Relaxed surfaces of La2GaSi (P21/m)

Miller indices refer to the conventional cell with roughly a = 6.2 Å, b = 4.1 Å, c = 8.9 Å, beta = 108.8°. A slab's termination, or an adsorbate's site, needn't be the most stable one. Unless it was free, the lattice is the bulk crystal's, which may come from another functional.

A (10-1) slab (4 Ga, 8 La and 4 Si atoms, net moment 1.5 μB), relaxed in r2SCAN:
16
Lattice="4.1155 0 0 0 9.0868 0 0 0 24.7328" pbc="T T F"
La 3.087 7.989 7.948
La 3.087 3.381 7.963
Si 1.029 1.135 8.731
Ga 1.029 5.692 8.672
Si 3.087 5.695 10.196
Ga 3.087 1.134 10.258
La 1.029 3.44 11.133
La 1.029 7.932 11.153
La 3.087 1.109 13.598
La 3.087 5.713 13.571
Ga 1.029 3.416 14.477
Si 1.029 7.948 14.545
Si 3.087 3.418 16.006
Ga 3.087 7.949 16.065
La 1.029 1.176 16.768
La 1.029 5.648 16.776

A (10-1) slab with Ga4La4 beyond the crystal's formula (10 Ga, 16 La and 6 Si atoms, net moment 0.2 μB), relaxed in r2SCAN:
32
Lattice="8.231 0 0 0 9.0868 0 0 0 24.7328" pbc="T T F"
La 3.103 3.388 7.946
La 7.185 3.389 7.944
La 3.101 7.977 7.939
La 7.187 7.978 7.94
Ga 1.03 1.136 8.637
Ga 1.029 5.69 8.674
Ga 5.143 5.69 8.681
Si 5.143 1.134 8.755
Ga 3.086 1.135 10.235
Ga 7.202 1.133 10.23
Si 3.09 5.691 10.191
Si 7.198 5.691 10.187
La 1.02 3.434 11.131
La 5.152 3.422 11.15
La 1.026 7.928 11.165
La 5.147 7.941 11.182
La 3.079 1.131 13.583
La 7.211 1.119 13.601
La 3.084 5.699 13.55
La 7.205 5.712 13.568
Ga 1.029 3.42 14.502
Ga 5.145 3.419 14.497
Si 1.033 7.949 14.546
Si 5.141 7.949 14.542
Si 3.088 3.42 15.977
Ga 7.201 3.418 16.096
Ga 3.088 7.95 16.051
Ga 7.202 7.95 16.06
La 1.046 1.165 16.788
La 5.128 1.165 16.786
La 1.044 5.662 16.792
La 5.13 5.663 16.793

A (10-1) slab with La4Si4 beyond the crystal's formula (6 Ga, 16 La and 10 Si atoms, net moment 0.8 μB), relaxed in r2SCAN:
32
Lattice="8.231 0 0 0 9.0868 0 0 0 24.7328" pbc="T T F"
La 3.066 3.401 7.954
La 7.222 3.401 7.953
La 3.068 7.963 7.951
La 7.221 7.963 7.952
Ga 5.144 5.689 8.627
Si 1.029 1.134 8.715
Si 5.144 1.133 8.703
Si 1.029 5.691 8.778
Ga 3.085 1.137 10.242
Ga 7.203 1.137 10.239
Si 3.066 5.689 10.199
Si 7.222 5.688 10.197
La 1.032 3.431 11.126
La 5.141 3.426 11.102
La 5.14 7.938 11.133
La 1.032 7.933 11.156
La 3.09 1.128 13.63
La 7.199 1.123 13.607
La 3.091 5.702 13.6
La 7.199 5.707 13.576
Ga 1.028 3.416 14.493
Ga 5.146 3.417 14.491
Si 1.009 7.952 14.536
Si 5.165 7.951 14.533
Si 3.087 3.421 16.03
Si 7.202 3.419 16.017
Si 7.202 7.949 15.955
Ga 3.087 7.951 16.106
La 1.009 1.152 16.779
La 5.165 1.152 16.779
La 1.01 5.677 16.78
La 5.164 5.677 16.782

A (10-1) slab with Ga4La4 beyond the crystal's formula (6 Ga, 8 La and 2 Si atoms, net moment 0.2 μB), relaxed in r2SCAN:
16
Lattice="4.1155 0 0 0 9.0868 0 0 0 24.7328" pbc="T T F"
La 3.087 3.39 7.926
La 3.087 7.969 7.916
Ga 1.029 1.127 8.669
Ga 1.029 5.687 8.689
Ga 3.087 1.129 10.228
Si 3.087 5.688 10.197
La 1.029 3.421 11.139
La 1.029 7.935 11.176
La 3.087 1.133 13.593
La 3.087 5.705 13.556
Ga 1.029 3.424 14.505
Si 1.029 7.952 14.536
Ga 3.087 7.954 16.043
Ga 3.087 3.427 16.064
La 1.029 1.163 16.807
La 1.029 5.672 16.816

A (10-1) slab with La4Si4 beyond the crystal's formula (2 Ga, 8 La and 6 Si atoms, net moment 0.9 μB), relaxed in r2SCAN:
16
Lattice="4.1155 0 0 0 9.0868 0 0 0 24.7328" pbc="T T F"
La 3.087 7.919 7.948
La 3.087 3.445 7.954
Si 1.029 1.132 8.686
Si 1.029 5.689 8.763
Ga 3.087 1.133 10.218
Si 3.087 5.69 10.239
La 1.029 3.419 11.104
La 1.029 7.945 11.129
La 3.087 1.135 13.629
La 3.087 5.695 13.603
Ga 1.029 3.42 14.514
Si 1.029 7.95 14.494
Si 3.087 3.421 16.046
Si 3.087 7.951 15.97
La 1.029 1.108 16.779
La 1.029 5.721 16.785
